Relaxed structures from a DFT study of In on Si's site at the Frank partial of interstitial type in Si (Fd-3m)

They can include metastable forms and reference structures, such as a clean host or a free molecule. Learned potentials proposed many of the starting structures, and made any amorphous part.

The defect in the dipole's cell (InSi623, charge -1), relaxed in r2SCAN:
624
Lattice="20.0514 -20.3168 -0.0005 20.2121 20.3168 -0.0013 0 0 15.3992" pbc="T T T"
Si 25.357 -12.391 0.019
Si 18.644 -9.764 0.018
Si 14.119 -9.158 0.003
Si 20.89 -9.018 0.038
Si 14.135 -6.769 0.042
Si 25.562 6.796 0.039
Si 18.798 9.021 0.037
Si 25.577 9.186 0.001
Si 21.046 9.772 0.016
Si 14.335 12.401 0.019
Si 25.372 -10.049 0.056
Si 27.657 -9.518 0.1
Si 27.654 -7.136 0.114
Si 20.912 -6.67 0.077
Si 29.92 -6.557 0.128
Si 23.187 -5.986 0.096
Si 16.369 -5.897 0.066
Si 23.234 -3.617 0.134
Si 16.382 -3.518 0.117
Si 11.798 -2.813 0.12
Si 18.66 -2.738 0.126
Si 21.037 2.749 0.124
Si 27.93 3.007 0.086
Si 23.316 3.532 0.111
Si 16.451 3.604 0.138
Si 23.33 5.914 0.063
Si 16.495 5.98 0.098
Si 9.777 6.563 0.13
Si 18.774 6.669 0.077
Si 12.042 7.142 0.117
Si 12.038 9.523 0.1
Si 14.322 10.057 0.057
Si 29.936 -4.163 0.179
Si 25.507 -2.905 0.153
Si 25.407 -0.51 0.24
Si 18.708 -0.365 0.189
Si 20.982 0.376 0.187
Si 14.165 2.894 0.166
Si 9.757 4.166 0.176
Si 14.172 0.472 0.279
Si 11.913 -0.295 0.425
In 27.814 0.383 0.477
Si 8.301 -1.338 1.473
Si 31.359 1.326 1.482
Si 6.013 -1.135 1.598
Si 33.653 1.148 1.606
Si 35.851 -1.945 1.74
Si 33.744 -1.114 1.664
Si 5.954 1.127 1.655
Si 3.844 1.957 1.739
Si 37.811 1.979 1.735
Si 22.088 18.351 1.732
Si 19.746 -19.146 1.752
Si 17.56 -15.996 1.837
Si 6.385 -4.766 1.84
Si 8.504 -3.634 1.84
Si 31.184 3.637 1.829
Si 33.3 4.776 1.841
Si 22.13 16.01 1.835
Si 19.941 19.159 1.751
Si 24.118 -16.06 1.869
Si 19.754 -15.204 1.855
Si 26.442 -13.251 1.943
Si 13.079 -13.212 1.868
Si 19.753 -12.873 1.897
Si 15.261 -12.235 1.889
Si 21.987 -12.145 1.919
Si 15.271 -9.876 1.926
Si 10.808 -9.57 1.893
Si 17.499 -9.02 1.946
Si 10.855 -7.193 1.889
Si 33.33 -4.73 1.9
Si 35.625 -4.244 1.87
Si 6.362 4.741 1.897
Si 28.838 7.225 1.891
Si 22.194 9.032 1.944
Si 28.885 9.599 1.894
Si 24.42 9.894 1.923
Si 17.705 12.155 1.918
Si 24.429 12.251 1.886
Si 19.939 12.885 1.896
Si 26.613 13.226 1.865
Si 13.252 13.26 1.945
Si 19.936 15.217 1.853
Si 28.74 -10.438 2.028
Si 22.009 -9.81 1.96
Si 24.285 -9.182 1.984
Si 31.002 -7.497 2.037
Si 24.308 -6.819 2.018
Si 17.516 -6.658 1.988
Si 26.588 -6.195 2.041
Si 12.976 -6.031 1.971
Si 19.778 -5.883 2.006
Si 12.966 -3.595 2.035
Si 19.812 -3.519 2.047
Si 15.226 -2.737 2.049
Si 24.483 2.746 2.033
Si 19.884 3.528 2.045
Si 26.736 3.656 2.022
Si 19.916 5.893 2.004
Si 26.707 6.077 1.985
Si 13.108 6.207 2.045
Si 22.178 6.67 1.984
Si 15.388 6.827 2.02
Si 8.694 7.499 2.04
Si 15.409 9.191 1.984
Si 17.684 9.82 1.959
Si 10.956 10.443 2.028
Si 26.625 -3.786 2.074
Si 22.099 -2.787 2.062
Si 22.106 -0.407 2.134
Si 17.567 0.421 2.122
Si 17.595 2.798 2.065
Si 10.791 3.157 2.135
Si 13.07 3.8 2.081
Si 28.918 -3.184 2.172
Si 15.302 -0.341 2.176
Si 24.368 0.342 2.157
Si 10.876 0.719 2.425
Si 28.907 -0.79 2.548
Si 8.826 -0.068 3.335
Si 30.916 0.07 3.388
Si 5.035 -1.925 3.545
Si 34.646 1.935 3.549
Si 32.578 -1.589 3.601
Si 2.881 -1.156 3.648
Si 36.803 1.171 3.648
Si 7.154 1.597 3.575
Si 20.759 -18.343 3.681
Si 36.846 -1.143 3.667
Si 2.845 1.156 3.664
Si 18.931 18.356 3.681
Si 20.831 -16.001 3.775
Si 23.047 -15.262 3.797
Si 16.464 -15.23 3.768
Si 16.43 -12.908 3.809
Si 23.078 -12.949 3.841
Si 18.642 -12.1 3.826
Si 11.954 -10.234 3.817
Si 9.706 -6.539 3.804
Si 5.181 -4.214 3.756
Si 9.726 -4.149 3.788
Si 32.251 -3.873 3.825
Si 7.445 3.882 3.819
Si 29.968 4.162 3.779
Si 34.509 4.227 3.755
Si 29.989 6.555 3.8
Si 32.121 7.718 3.796
Si 27.738 10.256 3.818
Si 21.05 12.113 3.825
Si 27.782 12.619 3.797
Si 23.261 12.924 3.807
Si 16.615 12.96 3.84
Si 23.225 15.245 3.765
Si 16.644 15.274 3.797
Si 18.86 16.013 3.774
Si 25.358 -12.392 3.869
Si 25.373 -10.049 3.906
Si 18.648 -9.759 3.868
Si 27.657 -9.517 3.949
Si 14.114 -9.166 3.854
Si 20.897 -9.009 3.888
Si 14.132 -6.774 3.892
Si 20.922 -6.658 3.927
Si 23.202 -5.969 3.946
Si 16.366 -5.9 3.917
Si 23.328 5.912 3.913
Si 16.495 5.98 3.948
Si 18.774 6.669 3.926
Si 25.553 6.811 3.899
Si 18.798 9.02 3.887
Si 25.573 9.197 3.858
Si 21.046 9.772 3.866
Si 14.322 10.057 3.907
Si 14.336 12.4 3.87
Si 27.657 -7.135 3.963
Si 29.929 -6.578 3.99
Si 29.944 -4.194 4.042
Si 23.245 -3.592 3.984
Si 16.38 -3.52 3.967
Si 25.532 -2.883 4.008
Si 11.798 -2.812 3.97
Si 18.657 -2.739 3.976
Si 18.697 -0.366 4.045
Si 20.966 0.376 4.044
Si 21.038 2.749 3.973
Si 27.898 2.821 3.951
Si 14.165 2.893 4.015
Si 23.322 3.527 3.952
Si 16.451 3.604 3.988
Si 9.757 4.166 4.025
Si 9.777 6.562 3.98
Si 12.041 7.142 3.967
Si 12.039 9.523 3.95
Si 25.529 -0.461 4.105
Si 14.172 0.472 4.128
Si 11.912 -0.295 4.275
Si 27.801 0.286 4.298
Si 8.3 -1.338 5.322
Si 6.013 -1.134 5.447
Si 31.414 1.348 5.351
Si 33.76 -1.114 5.532
Si 5.953 1.127 5.505
Si 33.697 1.148 5.469
Si 19.745 -19.145 5.601
Si 35.864 -1.947 5.602
Si 3.843 1.957 5.59
Si 37.81 1.979 5.585
Si 22.088 18.353 5.583
Si 19.941 19.16 5.603
Si 24.118 -16.061 5.719
Si 17.56 -15.996 5.687
Si 19.755 -15.203 5.705
Si 13.08 -13.211 5.717
Si 19.754 -12.872 5.747
Si 15.262 -12.233 5.738
Si 10.807 -9.576 5.741
Si 10.854 -7.197 5.737
Si 6.384 -4.764 5.691
Si 33.334 -4.732 5.75
Si 35.629 -4.247 5.722
Si 8.503 -3.633 5.69
Si 31.19 3.648 5.684
Si 6.362 4.74 5.747
Si 33.307 4.78 5.69
Si 28.839 7.211 5.734
Si 28.885 9.59 5.739
Si 24.427 12.255 5.739
Si 19.938 12.885 5.746
Si 26.611 13.228 5.716
Si 19.936 15.217 5.703
Si 22.129 16.012 5.684
Si 26.442 -13.251 5.793
Si 21.988 -12.143 5.768
Si 15.272 -9.876 5.775
Si 22.011 -9.808 5.809
Si 24.286 -9.18 5.833
Si 17.5 -9.019 5.796
Si 17.518 -6.657 5.837
Si 12.975 -6.033 5.82
Si 26.716 6.047 5.815
Si 22.177 6.668 5.834
Si 22.193 9.032 5.794
Si 15.409 9.19 5.834
Si 17.684 9.819 5.809
Si 24.417 9.9 5.778
Si 17.705 12.155 5.768
Si 13.255 13.258 5.796
Si 28.741 -10.439 5.878
Si 31.006 -7.506 5.896
Si 24.31 -6.816 5.867
Si 26.591 -6.197 5.892
Si 19.78 -5.881 5.855
Si 26.627 -3.788 5.926
Si 12.965 -3.596 5.885
Si 19.813 -3.517 5.896
Si 22.101 -2.787 5.912
Si 15.225 -2.737 5.899
Si 24.471 2.747 5.889
Si 17.595 2.798 5.915
Si 19.885 3.529 5.894
Si 26.733 3.606 5.87
Si 13.07 3.799 5.93
Si 19.914 5.893 5.855
Si 13.108 6.205 5.894
Si 15.387 6.827 5.869
Si 8.694 7.498 5.889
Si 10.959 10.436 5.883
Si 28.907 -3.146 5.984
Si 22.125 -0.409 5.965
Si 15.297 -0.342 6.028
Si 24.396 0.349 6.006
Si 17.56 0.421 5.975
Si 10.791 3.157 5.984
Si 28.815 -0.7 6.296
Si 10.875 0.719 6.274
Si 8.825 -0.067 7.184
Si 30.867 0.083 7.206
Si 5.036 -1.923 7.395
Si 32.539 -1.584 7.438
Si 7.153 1.597 7.425
Si 34.664 1.94 7.414
Si 20.757 -18.342 7.531
Si 2.881 -1.156 7.499
Si 36.852 -1.143 7.526
Si 2.843 1.156 7.514
Si 36.816 1.171 7.506
Si 18.936 18.355 7.537
Si 20.832 -16 7.625
Si 23.048 -15.262 7.646
Si 16.466 -15.228 7.618
Si 5.18 -4.212 7.606
Si 9.726 -4.151 7.637
Si 29.967 4.163 7.634
Si 34.51 4.231 7.607
Si 32.121 7.717 7.645
Si 27.783 12.614 7.644
Si 23.223 15.249 7.615
Si 16.647 15.272 7.649
Si 18.862 16.012 7.625
Si 16.431 -12.906 7.659
Si 23.079 -12.948 7.69
Si 25.358 -12.391 7.718
Si 18.643 -12.099 7.676
Si 11.954 -10.235 7.667
Si 18.649 -9.758 7.717
Si 14.114 -9.167 7.703
Si 20.897 -9.009 7.737
Si 14.133 -6.774 7.741
Si 9.706 -6.541 7.652
Si 32.249 -3.872 7.67
Si 7.444 3.882 7.668
Si 29.985 6.555 7.651
Si 25.563 6.787 7.738
Si 18.796 9.021 7.737
Si 25.578 9.182 7.7
Si 21.044 9.772 7.715
Si 27.739 10.25 7.664
Si 21.049 12.113 7.674
Si 14.338 12.399 7.721
Si 23.258 12.93 7.656
Si 16.617 12.958 7.692
Si 25.374 -10.047 7.756
Si 27.658 -9.518 7.799
Si 27.655 -7.136 7.814
Si 20.923 -6.658 7.776
Si 29.921 -6.558 7.828
Si 23.202 -5.968 7.796
Si 16.367 -5.9 7.766
Si 23.245 -3.592 7.835
Si 16.381 -3.52 7.816
Si 11.797 -2.813 7.819
Si 18.659 -2.739 7.825
Si 21.037 2.749 7.823
Si 27.892 2.826 7.814
Si 23.318 3.529 7.811
Si 16.45 3.604 7.837
Si 23.328 5.91 7.762
Si 16.493 5.98 7.797
Si 9.777 6.561 7.829
Si 18.772 6.67 7.776
Si 12.043 7.136 7.817
Si 12.041 9.514 7.8
Si 14.323 10.055 7.758
Si 29.936 -4.159 7.874
Si 25.532 -2.883 7.861
Si 18.708 -0.366 7.888
Si 20.986 0.376 7.885
Si 14.163 2.894 7.865
Si 9.757 4.165 7.875
Si 25.516 -0.459 7.968
Si 14.166 0.472 7.978
Si 11.909 -0.295 8.125
Si 27.776 0.306 8.132
Si 8.301 -1.337 9.172
Si 31.387 1.348 9.19
Si 6.014 -1.134 9.298
Si 33.675 1.148 9.311
Si 35.839 -1.944 9.446
Si 33.727 -1.115 9.374
Si 5.953 1.127 9.355
Si 3.843 1.957 9.439
Si 37.815 1.98 9.441
Si 22.091 18.352 9.436
Si 19.749 -19.146 9.455
Si 17.563 -15.995 9.537
Si 6.385 -4.764 9.539
Si 8.503 -3.633 9.539
Si 31.188 3.648 9.538
Si 33.306 4.782 9.54
Si 22.13 16.012 9.536
Si 19.945 19.16 9.456
Si 24.117 -16.061 9.569
Si 19.756 -15.203 9.554
Si 26.442 -13.252 9.642
Si 13.079 -13.209 9.567
Si 19.755 -12.872 9.597
Si 15.262 -12.233 9.587
Si 21.989 -12.143 9.618
Si 15.272 -9.875 9.624
Si 10.807 -9.575 9.59
Si 17.5 -9.019 9.645
Si 10.854 -7.196 9.586
Si 33.331 -4.73 9.599
Si 35.626 -4.246 9.569
Si 6.361 4.74 9.597
Si 28.839 7.212 9.586
Si 22.192 9.033 9.642
Si 28.885 9.592 9.588
Si 24.417 9.9 9.616
Si 17.705 12.155 9.62
Si 24.427 12.255 9.581
Si 19.939 12.885 9.597
Si 26.612 13.228 9.563
Si 13.253 13.26 9.644
Si 19.937 15.216 9.555
Si 28.74 -10.441 9.727
Si 22.011 -9.808 9.659
Si 24.286 -9.181 9.683
Si 31.004 -7.508 9.729
Si 24.309 -6.817 9.718
Si 17.518 -6.657 9.686
Si 26.59 -6.199 9.742
Si 12.975 -6.033 9.669
Si 19.78 -5.882 9.705
Si 12.965 -3.596 9.733
Si 19.812 -3.518 9.746
Si 15.225 -2.738 9.748
Si 24.47 2.747 9.746
Si 19.883 3.53 9.744
Si 26.732 3.606 9.735
Si 19.914 5.894 9.703
Si 26.717 6.048 9.669
Si 13.108 6.205 9.746
Si 22.176 6.67 9.682
Si 15.388 6.827 9.72
Si 8.694 7.497 9.739
Si 15.41 9.19 9.685
Si 17.684 9.819 9.66
Si 10.958 10.434 9.723
Si 26.626 -3.79 9.777
Si 28.908 -3.152 9.834
Si 22.1 -2.787 9.764
Si 22.121 -0.41 9.819
Si 17.561 0.421 9.816
Si 17.594 2.798 9.764
Si 10.791 3.157 9.835
Si 13.07 3.799 9.782
Si 15.297 -0.341 9.872
Si 24.39 0.349 9.871
Si 28.811 -0.704 10.113
Si 10.875 0.719 10.125
Si 8.826 -0.068 11.035
Si 30.848 0.092 11.059
Si 5.039 -1.925 11.245
Si 32.518 -1.579 11.291
Si 2.885 -1.156 11.349
Si 7.153 1.597 11.275
Si 34.646 1.938 11.259
Si 20.761 -18.342 11.383
Si 36.84 -1.143 11.369
Si 2.847 1.156 11.365
Si 36.802 1.171 11.352
Si 18.927 18.356 11.382
Si 20.831 -16.001 11.475
Si 23.047 -15.263 11.496
Si 16.467 -15.229 11.466
Si 16.431 -12.907 11.508
Si 23.077 -12.95 11.54
Si 18.643 -12.1 11.525
Si 11.954 -10.232 11.516
Si 9.706 -6.539 11.501
Si 5.182 -4.214 11.456
Si 9.727 -4.149 11.486
Si 32.246 -3.873 11.518
Si 7.445 3.882 11.519
Si 29.967 4.169 11.487
Si 34.512 4.23 11.455
Si 29.988 6.559 11.502
Si 32.122 7.721 11.495
Si 25.572 9.198 11.541
Si 27.738 10.257 11.511
Si 21.05 12.112 11.524
Si 27.783 12.619 11.492
Si 23.262 12.923 11.506
Si 16.614 12.96 11.541
Si 23.226 15.244 11.465
Si 16.643 15.274 11.498
Si 18.859 16.013 11.474
Si 25.356 -12.393 11.568
Si 25.371 -10.051 11.605
Si 18.648 -9.759 11.567
Si 27.655 -9.523 11.648
Si 14.114 -9.165 11.552
Si 20.896 -9.01 11.587
Si 14.132 -6.774 11.591
Si 20.922 -6.659 11.626
Si 23.2 -5.971 11.646
Si 16.366 -5.9 11.615
Si 23.326 5.915 11.61
Si 16.495 5.98 11.648
Si 18.774 6.669 11.626
Si 25.552 6.814 11.576
Si 18.798 9.02 11.587
Si 12.038 9.523 11.65
Si 21.046 9.771 11.565
Si 14.322 10.056 11.607
Si 14.336 12.4 11.57
Si 27.653 -7.143 11.663
Si 29.923 -6.583 11.662
Si 29.941 -4.202 11.709
Si 23.244 -3.594 11.686
Si 16.38 -3.52 11.665
Si 25.531 -2.886 11.713
Si 11.798 -2.812 11.669
Si 18.657 -2.74 11.675
Si 18.695 -0.366 11.732
Si 20.963 0.377 11.726
Si 21.035 2.75 11.673
Si 27.896 2.825 11.677
Si 14.165 2.893 11.715
Si 23.316 3.531 11.665
Si 16.451 3.604 11.687
Si 9.757 4.166 11.725
Si 9.776 6.562 11.68
Si 12.041 7.142 11.667
Si 25.518 -0.462 11.826
Si 14.173 0.472 11.827
Si 11.913 -0.295 11.974
Si 27.788 0.283 11.969
Si 8.302 -1.338 13.023
Si 31.37 1.365 13.047
Si 6.015 -1.135 13.148
Si 33.723 -1.11 13.219
Si 5.955 1.126 13.206
Si 33.659 1.154 13.163
Si 19.745 -19.146 13.302
Si 35.835 -1.941 13.293
Si 3.846 1.957 13.29
Si 37.809 1.979 13.286
Si 22.09 18.351 13.282
Si 19.943 19.16 13.3
Si 24.118 -16.06 13.419
Si 17.559 -15.996 13.387
Si 19.753 -15.205 13.404
Si 13.084 -13.203 13.416
Si 19.752 -12.874 13.447
Si 15.265 -12.23 13.436
Si 10.808 -9.57 13.439
Si 10.855 -7.193 13.436
Si 6.386 -4.766 13.39
Si 33.328 -4.731 13.447
Si 35.623 -4.243 13.419
Si 8.504 -3.634 13.389
Si 31.196 3.669 13.39
Si 6.362 4.741 13.447
Si 33.312 4.788 13.388
Si 28.838 7.225 13.432
Si 28.884 9.6 13.435
Si 24.429 12.25 13.435
Si 19.939 12.885 13.446
Si 26.613 13.225 13.414
Si 19.936 15.216 13.403
Si 22.13 16.01 13.384
Si 26.442 -13.251 13.493
Si 21.986 -12.147 13.468
Si 15.273 -9.873 13.474
Si 22.007 -9.812 13.509
Si 24.282 -9.186 13.532
Si 17.5 -9.019 13.495
Si 17.517 -6.657 13.536
Si 12.976 -6.031 13.519
Si 26.704 6.081 13.494
Si 22.178 6.67 13.534
Si 22.194 9.032 13.493
Si 15.409 9.191 13.534
Si 17.684 9.819 13.509
Si 24.421 9.894 13.471
Si 17.705 12.155 13.468
Si 13.251 13.26 13.493
Si 28.74 -10.439 13.578
Si 31 -7.496 13.586
Si 24.303 -6.825 13.568
Si 26.583 -6.207 13.589
Si 19.778 -5.884 13.554
Si 26.626 -3.803 13.624
Si 12.966 -3.595 13.584
Si 19.811 -3.52 13.595
Si 22.097 -2.79 13.613
Si 15.226 -2.737 13.598
Si 22.097 -0.41 13.65
Si 24.473 2.749 13.596
Si 17.595 2.798 13.615
Si 19.883 3.529 13.595
Si 26.723 3.666 13.566
Si 13.07 3.8 13.631
Si 19.916 5.893 13.554
Si 13.108 6.207 13.595
Si 15.388 6.827 13.569
Si 8.694 7.499 13.589
Si 10.956 10.443 13.578
Si 28.917 -3.199 13.653
Si 15.301 -0.341 13.725
Si 24.349 0.346 13.705
Si 17.566 0.421 13.671
Si 10.791 3.157 13.685
Si 28.88 -0.827 13.838
Si 10.877 0.719 13.974
Si 8.827 -0.068 14.885
Si 30.832 0.049 14.873
Si 5.037 -1.925 15.095
Si 32.529 -1.589 15.143
Si 7.155 1.597 15.125
Si 34.645 1.937 15.107
Si 20.759 -18.343 15.23
Si 2.882 -1.157 15.197
Si 36.846 -1.143 15.213
Si 2.845 1.156 15.214
Si 36.802 1.171 15.201
Si 18.931 18.355 15.228
Si 20.831 -16.001 15.324
Si 23.047 -15.262 15.346
Si 16.463 -15.231 15.318
Si 5.182 -4.214 15.305
Si 9.727 -4.15 15.337
Si 29.99 4.247 15.33
Si 34.507 4.228 15.307
Si 32.135 7.744 15.345
Si 27.784 12.615 15.344
Si 23.225 15.245 15.315
Si 16.643 15.274 15.346
Si 18.859 16.013 15.323
Si 16.427 -12.91 15.359
Si 23.078 -12.949 15.39
Si 18.639 -12.103 15.376
Si 11.961 -10.217 15.367
Si 9.707 -6.54 15.352
Si 32.247 -3.876 15.37
Si 7.445 3.882 15.368
Si 30.006 6.607 15.352
Si 27.74 10.252 15.365
Si 21.05 12.113 15.374
Si 23.262 12.924 15.356
Si 16.614 12.96 15.39
